Relaxed structures from a DFT study of interstitial F at the 1/2⟨110⟩ edge dislocation in Al (Fm-3m)

They can include metastable forms and reference structures, such as a clean host or a free molecule. Learned potentials proposed many of the starting structures, and made any amorphous part.

The defect in the perfect supercell (Al288F), relaxed in PBEsol with the first 48 atoms held:
289
Lattice="22.7141 0 0 11.357 20.8642 0 0 0 9.8355" pbc="T T T"
Al 11.357 0 0
Al 8.518 6.955 0
Al 11.357 6.955 0
Al 14.196 6.955 0
Al 22.714 13.91 0
Al 18.455 9.273 0.82
Al 26.973 9.273 0.82
Al 11.357 4.637 1.639
Al 19.875 11.591 1.639
Al 22.714 11.591 1.639
Al 25.553 11.591 1.639
Al 22.714 18.546 1.639
Al 9.937 6.955 2.459
Al 12.777 6.955 2.459
Al 11.357 2.318 3.279
Al 5.679 9.273 3.279
Al 17.036 9.273 3.279
Al 19.875 9.273 3.279
Al 25.553 9.273 3.279
Al 22.714 16.228 3.279
Al 9.937 4.637 4.098
Al 12.777 4.637 4.098
Al 21.294 11.591 4.098
Al 24.134 11.591 4.098
Al 11.357 0 4.918
Al 8.518 6.955 4.918
Al 11.357 6.955 4.918
Al 14.196 6.955 4.918
Al 22.714 13.91 4.918
Al 18.455 9.273 5.737
Al 26.973 9.273 5.737
Al 11.357 4.637 6.557
Al 19.875 11.591 6.557
Al 22.714 11.591 6.557
Al 25.553 11.591 6.557
Al 22.714 18.546 6.557
Al 9.937 6.955 7.377
Al 12.777 6.955 7.377
Al 11.357 2.318 8.196
Al 5.679 9.273 8.196
Al 17.036 9.273 8.196
Al 19.875 9.273 8.196
Al 25.553 9.273 8.196
Al 22.714 16.228 8.196
Al 9.937 4.637 9.016
Al 12.777 4.637 9.016
Al 21.294 11.591 9.016
Al 24.134 11.591 9.016
Al 2.836 0.003 0.001
Al 14.19 0.005 0.003
Al 17.03 0.003 0.001
Al 22.719 0.286 0.008
Al 5.682 6.957 -0.001
Al 17.032 6.956 0.002
Al 19.872 6.965 0.002
Al 22.715 6.968 0
Al 8.513 13.902 0.009
Al 11.354 13.916 0.01
Al 14.199 13.901 0.011
Al 17.042 13.903 -0.001
Al 25.548 13.908 -0.001
Al 28.384 13.902 0.001
F 11.348 19.131 0.012
Al 4.263 2.324 0.82
Al 7.105 2.322 0.821
Al 9.94 2.32 0.819
Al 12.775 2.321 0.821
Al 15.611 2.321 0.823
Al 18.451 2.323 0.824
Al 1.449 2.406 0.838
Al 21.27 2.405 0.84
Al 7.099 9.271 0.821
Al 9.935 9.269 0.823
Al 12.775 9.269 0.822
Al 15.614 9.27 0.823
Al 21.295 9.276 0.82
Al 24.135 9.277 0.82
Al 9.927 16.23 0.832
Al 12.786 16.232 0.836
Al 15.629 16.221 0.822
Al 18.465 16.226 0.814
Al 21.299 16.226 0.819
Al 24.131 16.229 0.821
Al 26.961 16.226 0.819
Al 29.794 16.218 0.822
Al 5.685 4.639 1.64
Al 8.522 4.638 1.639
Al 14.193 4.638 1.639
Al 17.031 4.638 1.641
Al 2.856 4.664 1.648
Al 19.861 4.664 1.65
Al 22.716 4.672 1.648
Al 8.517 11.583 1.645
Al 11.353 11.591 1.646
Al 14.194 11.584 1.646
Al 17.037 11.589 1.64
Al 28.391 11.587 1.64
Al 14.193 18.537 1.643
Al 17.045 18.546 1.634
Al 19.881 18.545 1.638
Al 25.546 18.546 1.639
Al 28.38 18.546 1.637
Al 31.23 18.535 1.643
Al 11.366 18.451 1.917
Al 1.408 0 2.469
Al 7.099 -0.001 2.454
Al 9.938 0.001 2.458
Al 12.776 0.003 2.459
Al 15.616 0.002 2.458
Al 18.463 0.001 2.456
Al 21.309 0.002 2.473
Al 4.267 6.963 2.462
Al 7.101 6.955 2.459
Al 15.613 6.954 2.461
Al 18.448 6.96 2.465
Al 21.294 6.967 2.463
Al 24.137 6.967 2.461
Al 9.933 13.9 2.467
Al 12.778 13.901 2.469
Al 15.618 13.904 2.462
Al 18.458 13.906 2.456
Al 21.298 13.908 2.457
Al 24.131 13.908 2.459
Al 26.967 13.909 2.457
Al 29.81 13.904 2.462
Al 15.606 20.862 2.454
Al 2.841 2.323 3.28
Al 5.678 2.319 3.276
Al 8.52 2.319 3.279
Al 14.192 2.32 3.28
Al 17.037 2.317 3.278
Al 19.875 2.324 3.282
Al 22.715 2.33 3.292
Al 8.517 9.269 3.279
Al 11.356 9.271 3.279
Al 14.195 9.269 3.28
Al 22.714 9.28 3.28
Al 14.202 16.218 3.287
Al 17.045 16.224 3.27
Al 19.881 16.229 3.274
Al 25.547 16.229 3.276
Al 28.381 16.224 3.273
Al 31.224 16.218 3.292
Al 11.357 16.161 3.351
Al 4.262 4.64 4.101
Al 7.099 4.635 4.099
Al 15.616 4.635 4.099
Al 18.455 4.638 4.103
Al 21.294 4.644 4.099
Al 24.138 4.645 4.098
Al 7.097 11.584 4.098
Al 9.934 11.583 4.103
Al 12.778 11.583 4.101
Al 15.615 11.585 4.099
Al 18.457 11.587 4.096
Al 26.971 11.587 4.096
Al 15.636 18.544 4.077
Al 18.468 18.547 4.089
Al 21.298 18.547 4.095
Al 24.129 18.546 4.098
Al 26.96 18.549 4.093
Al 29.792 18.543 4.082
Al 12.81 18.534 4.189
Al 32.621 18.531 4.189
Al 0.001 -0.001 4.948
Al 2.842 0.003 4.921
Al 5.682 -0.002 4.912
Al 8.524 0.004 4.915
Al 14.193 0.004 4.918
Al 17.032 -0.001 4.916
Al 19.871 0.002 4.926
Al 5.68 6.955 4.92
Al 17.034 6.955 4.92
Al 19.874 6.96 4.919
Al 22.715 6.968 4.911
Al 25.556 6.96 4.92
Al 8.511 13.897 4.923
Al 11.356 13.88 4.944
Al 14.198 13.897 4.921
Al 17.044 13.899 4.914
Al 19.879 13.909 4.916
Al 25.55 13.909 4.917
Al 28.382 13.898 4.914
Al 1.424 2.323 5.741
Al 4.264 2.322 5.736
Al 7.102 2.321 5.736
Al 9.941 2.321 5.736
Al 12.774 2.321 5.737
Al 15.614 2.318 5.738
Al 18.452 2.321 5.743
Al 21.294 2.323 5.744
Al 7.098 9.27 5.738
Al 9.938 9.267 5.737
Al 12.774 9.268 5.739
Al 15.615 9.27 5.737
Al 21.293 9.279 5.737
Al 24.135 9.278 5.737
Al 15.642 16.21 5.725
Al 18.467 16.223 5.729
Al 21.297 16.225 5.735
Al 24.129 16.227 5.735
Al 26.959 16.222 5.732
Al 29.784 16.208 5.726
Al 9.922 16.205 5.766
Al 12.788 16.206 5.767
Al 22.715 4.666 6.544
Al 14.278 18.533 6.523
Al 17.075 18.541 6.54
Al 28.354 18.543 6.543
Al 31.149 18.532 6.522
Al 2.843 4.644 6.554
Al 5.682 4.639 6.557
Al 8.517 4.638 6.558
Al 14.196 4.637 6.557
Al 17.033 4.638 6.56
Al 19.876 4.644 6.557
Al 8.518 11.582 6.558
Al 11.357 11.576 6.565
Al 14.195 11.584 6.559
Al 17.039 11.581 6.556
Al 28.388 11.581 6.555
Al 11.351 18.53 6.602
Al 19.889 18.544 6.55
Al 25.537 18.547 6.555
Al 1.428 0.005 7.395
Al 4.274 0.006 7.374
Al 7.106 0.002 7.373
Al 9.94 0.003 7.376
Al 12.774 0.003 7.376
Al 15.608 0 7.377
Al 18.441 0.005 7.38
Al 21.284 -0.001 7.395
Al 4.261 6.958 7.377
Al 7.1 6.955 7.378
Al 15.614 6.954 7.377
Al 18.454 6.958 7.377
Al 21.294 6.968 7.371
Al 24.137 6.967 7.371
Al 9.933 13.895 7.388
Al 12.776 13.896 7.388
Al 15.632 13.881 7.369
Al 18.464 13.901 7.374
Al 21.298 13.909 7.374
Al 24.131 13.906 7.374
Al 26.962 13.9 7.375
Al 29.793 13.88 7.371
Al 2.845 2.334 8.196
Al 5.683 2.321 8.197
Al 8.518 2.318 8.196
Al 14.193 2.318 8.199
Al 17.032 2.322 8.199
Al 19.871 2.33 8.196
Al 22.718 2.406 8.167
Al 8.519 9.271 8.199
Al 11.357 9.269 8.2
Al 14.193 9.271 8.196
Al 22.714 9.278 8.196
Al 11.354 16.23 8.208
Al 14.263 16.16 8.175
Al 17.069 16.21 8.188
Al 19.89 16.223 8.193
Al 25.539 16.223 8.196
Al 28.356 16.21 8.189
Al 31.164 16.162 8.175
Al 13.012 18.447 8.905
Al 32.417 18.445 8.896
Al 4.262 4.642 9.017
Al 7.1 4.636 9.018
Al 15.613 4.636 9.017
Al 18.453 4.642 9.016
Al 21.291 4.67 9.012
Al 24.14 4.673 9.01
Al 7.096 11.584 9.021
Al 9.938 11.589 9.024
Al 12.775 11.588 9.022
Al 15.616 11.585 9.019
Al 18.459 11.588 9.017
Al 26.97 11.588 9.018
Al 15.713 18.535 9.006
Al 18.492 18.547 9.011
Al 21.302 18.547 9.015
Al 24.125 18.548 9.018
Al 26.938 18.548 9.015
Al 29.717 18.534 9.006
Al 5.685 0.004 9.834
Al 8.522 0.004 9.832
Al 19.876 0 9.831
Al 25.56 6.965 9.834
Al 19.88 13.907 9.834
